Relaxed structures: P-4m2 AlInAs2(112) [zincblende (110)] on P21/c Ca3WO6(10-1)

1 cell of AlInAs2(112) on 1 of Ca3WO6(10-1), with [1-10] along [010]; the film is strained by −0.7% and −4.1% in the plane and +1.5% along its normal. The learned potential PET-MAD placed the film on the substrate, for up to three pairs of terminations. DFT then relaxed up to 6 Å on each side of the interface, with the rest of the substrate held and the rest of the film rigid, and the same atoms of each slab alone.

The interface (11 Al, 22 As, 21 Ca, 11 In, 42 O and 7 W atoms), relaxed in r2SCAN+rVV10:
114
Lattice="5.8114 0 0 0 7.9672 0 0 0 56" pbc="T T F"
O 2.366 0.065 7.209
O 1.772 3.934 7.425
O 5.519 5.628 7.402
O 5.457 2.253 7.809
Ca 3.141 6.052 7.849
Ca 0.332 7.881 7.879
Ca 3.099 1.993 7.96
W 0.107 4.007 8.201
O 4.139 4.222 9.013
O 4.166 7.488 9.447
O 0.795 4.114 9.896
O 1.391 7.254 9.911
O 2.544 1.683 10.193
Ca 5.475 5.966 10.836
W 2.931 7.864 10.837
Ca 2.905 3.918 10.86
Ca 0.385 1.935 11.141
O 3.231 6.091 11.54
O 4.498 0.533 11.853
O 4.762 3.484 12.108
O 1.89 0.329 12.453
O 1.604 3.344 12.724
O 0.311 5.707 13.002
Ca 3.253 1.875 13.549
W 0 3.916 13.641
Ca 0 7.899 13.641
Ca 2.558 5.956 13.734
O 5.5 2.125 14.28
O 4.208 4.488 14.559
O 3.922 7.502 14.83
O 1.016 4.33 15.212
O 1.302 7.344 15.483
O 2.595 1.74 15.761
Ca 5.464 5.876 16.308
Ca 2.906 3.933 16.4
W 2.906 7.916 16.4
Ca 0.348 1.99 16.493
O 3.217 6.125 17.039
O 4.51 0.521 17.318
O 4.796 3.536 17.589
O 1.89 0.363 17.971
O 1.604 3.378 18.242
O 0.311 5.741 18.52
Ca 3.253 1.909 19.067
W 0 3.95 19.159
Ca 0 7.933 19.159
Ca 2.558 5.99 19.252
O 5.5 2.159 19.799
O 4.208 4.522 20.077
O 3.922 7.536 20.348
O 1.068 4.424 20.677
O 1.265 7.447 21.007
O 2.618 1.762 21.344
Ca 5.495 5.956 21.815
Ca 2.893 3.928 21.881
W 2.922 7.909 21.945
Ca 0.326 1.709 22.025
O 3.19 6.087 22.471
O 5.036 3.751 22.786
O 4.505 0.394 22.872
O 1.888 0.322 23.508
O 1.896 3.636 24.082
O 0.366 5.773 24.086
W 0.04 3.918 24.401
Ca 3.323 1.707 24.691
O 5.645 2.104 24.686
Ca 2.893 5.875 24.702
Ca 0.211 7.849 25.12
O 4.475 4.273 25.607
O 3.918 7.672 25.78
As 1.873 1.773 27.242
As 1.612 5.922 27.348
Al 3.261 7.75 27.41
In 3.288 3.934 27.569
As 4.804 7.741 29.348
In 0.533 1.846 29.457
Al 0.494 5.854 29.501
As 4.828 3.937 29.63
As 1.916 5.783 31.5
Al 3.376 3.853 31.613
In 3.448 7.86 31.571
As 1.886 1.942 31.684
As 4.808 3.778 33.602
Al 0.489 1.87 33.7
In 0.518 5.855 33.698
As 4.806 7.931 33.795
As 1.903 1.801 35.711
In 3.424 3.878 35.807
Al 3.395 7.86 35.809
As 1.9 5.954 35.904
As 4.808 7.791 37.82
In 0.518 1.901 37.916
Al 0.489 5.883 37.917
As 4.806 3.976 38.013
As 1.903 5.814 39.929
Al 3.395 3.906 40.026
In 3.424 7.891 40.025
As 1.9 1.999 40.122
As 4.808 3.837 42.038
Al 0.489 1.929 42.135
In 0.518 5.914 42.134
As 4.806 0.022 42.231
As 1.852 1.863 44.181
In 3.409 3.919 44.213
Al 3.365 7.927 44.207
As 1.884 6.001 44.358
As 4.83 7.853 46.186
As 4.787 4.025 46.431
Al 0.486 5.926 46.414
In 0.542 1.966 46.49
Al 2.927 3.982 47.979
In 3.001 7.904 47.987
As 1.587 5.857 48.607
As 1.808 2.044 48.824

The strained slab of P-4m2 AlInAs2(112) [zincblende (110)] alone (11 Al, 22 As and 11 In atoms), relaxed in r2SCAN+rVV10:
44
Lattice="5.8114 0 0 0 7.9672 0 0 0 35.84" pbc="T T F"
As 1.825 1.772 7.014
As 1.6 5.957 7.209
In 3.013 3.9 7.813
Al 2.953 7.815 7.879
In 0.554 1.875 9.337
Al 0.513 5.861 9.417
As 4.816 7.769 9.42
As 4.836 3.947 9.633
As 1.902 5.79 11.479
As 1.86 1.971 11.644
Al 3.386 3.865 11.626
In 3.415 7.881 11.625
As 4.822 3.801 13.606
Al 0.503 1.893 13.703
In 0.532 5.878 13.701
As 4.819 7.953 13.799
As 1.916 1.824 15.714
In 3.437 3.901 15.81
Al 3.409 7.883 15.812
As 1.914 5.976 15.907
As 4.822 7.814 17.823
In 0.532 1.924 17.919
Al 0.503 5.906 17.921
As 4.819 3.999 18.016
As 1.916 5.837 19.932
Al 3.409 3.929 20.029
In 3.437 7.914 20.028
As 1.914 2.022 20.125
As 4.822 3.86 22.041
Al 0.503 1.952 22.138
In 0.532 5.937 22.137
As 4.819 0.045 22.234
As 1.866 1.886 24.184
In 3.423 3.942 24.216
Al 3.378 7.95 24.21
As 1.898 6.024 24.361
As 4.843 7.876 26.189
As 4.801 4.048 26.434
Al 0.5 5.949 26.417
In 0.556 1.989 26.493
Al 2.941 4.005 27.982
In 3.015 7.926 27.99
As 1.601 5.88 28.61
As 1.822 2.067 28.827

The interface (11 Al, 22 As, 21 Ca, 11 In, 42 O and 7 W atoms), relaxed in r2SCAN+rVV10:
114
Lattice="5.8114 0 0 0 7.9672 0 0 0 56" pbc="T T F"
O 4.679 3.481 6.9
O 1.676 3.552 7.507
O 0.28 5.779 7.869
W 0.022 3.929 8.169
Ca 3.292 2.327 8.439
Ca 5.709 7.863 8.51
Ca 2.484 5.66 8.696
O 5.578 2.057 8.899
O 4.195 4.346 9.386
O 3.703 7.559 9.352
O 1.029 4.245 9.995
O 1.217 7.358 10.233
O 2.586 1.754 10.53
Ca 5.485 5.728 11.012
Ca 0.319 2.082 11.103
W 2.876 7.927 11.106
Ca 2.878 3.923 11.218
O 3.211 6.125 11.688
O 4.505 0.484 11.95
O 4.776 3.496 12.348
O 1.89 0.329 12.692
O 1.604 3.344 12.963
O 0.311 5.707 13.242
Ca 3.253 1.875 13.788
W 0 3.916 13.881
Ca 0 7.899 13.881
Ca 2.558 5.956 13.973
O 5.5 2.125 14.52
O 4.208 4.488 14.798
O 3.922 7.502 15.069
O 1.016 4.33 15.451
O 1.302 7.344 15.722
O 2.595 1.74 16
Ca 5.464 5.876 16.547
Ca 2.906 3.933 16.64
W 2.906 7.916 16.64
Ca 0.348 1.99 16.732
O 3.217 6.125 17.279
O 4.51 0.521 17.557
O 4.796 3.536 17.828
O 1.89 0.363 18.21
O 1.604 3.378 18.481
O 0.311 5.741 18.759
Ca 3.253 1.909 19.306
W 0 3.95 19.399
Ca 0 7.933 19.399
Ca 2.558 5.99 19.491
O 5.5 2.159 20.038
O 4.208 4.522 20.316
O 3.922 7.536 20.587
O 1.061 4.391 20.917
O 1.273 7.444 21.283
O 2.621 1.755 21.545
Ca 5.451 5.89 21.993
Ca 2.925 3.93 22.107
Ca 0.346 1.855 22.215
W 2.91 7.927 22.201
O 3.187 6.131 22.76
O 4.511 0.479 23.148
O 4.941 3.619 23.099
O 1.906 0.402 23.797
O 1.782 3.525 24.06
O 0.352 5.786 24.099
W 0.027 3.915 24.729
Ca 2.484 5.727 24.933
Ca 5.8 7.844 24.931
Ca 3.212 2.034 24.997
O 5.608 2.132 25.271
O 4.17 4.41 25.513
O 0.66 4.651 26.395
Al 4.911 4.837 27.307
As 3.751 7.095 27.259
As 3.2 3.1 27.79
In 4.834 1.267 28.292
As 0.555 4.948 29.551
In 2.272 6.885 29.577
Al 2.117 3.118 29.93
As 0.823 1.057 30.05
As 3.656 3.022 31.841
Al 5.053 1.026 31.949
In 5.186 5.122 31.863
As 3.536 7.103 31.916
As 0.701 0.991 33.91
In 2.222 3.068 34.006
Al 2.193 7.05 34.008
As 0.699 5.143 34.103
As 3.607 6.981 36.019
In 5.128 1.091 36.115
Al 5.099 5.073 36.117
As 3.604 3.166 36.212
As 0.701 5.004 38.128
Al 2.193 3.096 38.225
In 2.222 7.081 38.224
As 0.699 1.189 38.321
As 3.607 3.027 40.237
Al 5.099 1.119 40.334
In 5.128 5.104 40.333
As 3.604 7.18 40.43
As 0.701 1.05 42.346
In 2.222 3.127 42.442
Al 2.193 7.109 42.443
As 0.699 5.203 42.539
In 5.114 1.132 44.521
Al 5.069 5.14 44.515
As 3.557 7.043 44.489
As 3.588 3.214 44.666
As 0.722 5.066 46.494
As 0.68 1.238 46.739
Al 2.191 3.139 46.722
In 2.246 7.146 46.798
Al 4.631 1.195 48.287
In 4.705 5.116 48.295
As 3.291 3.07 48.915
As 3.512 7.224 49.132
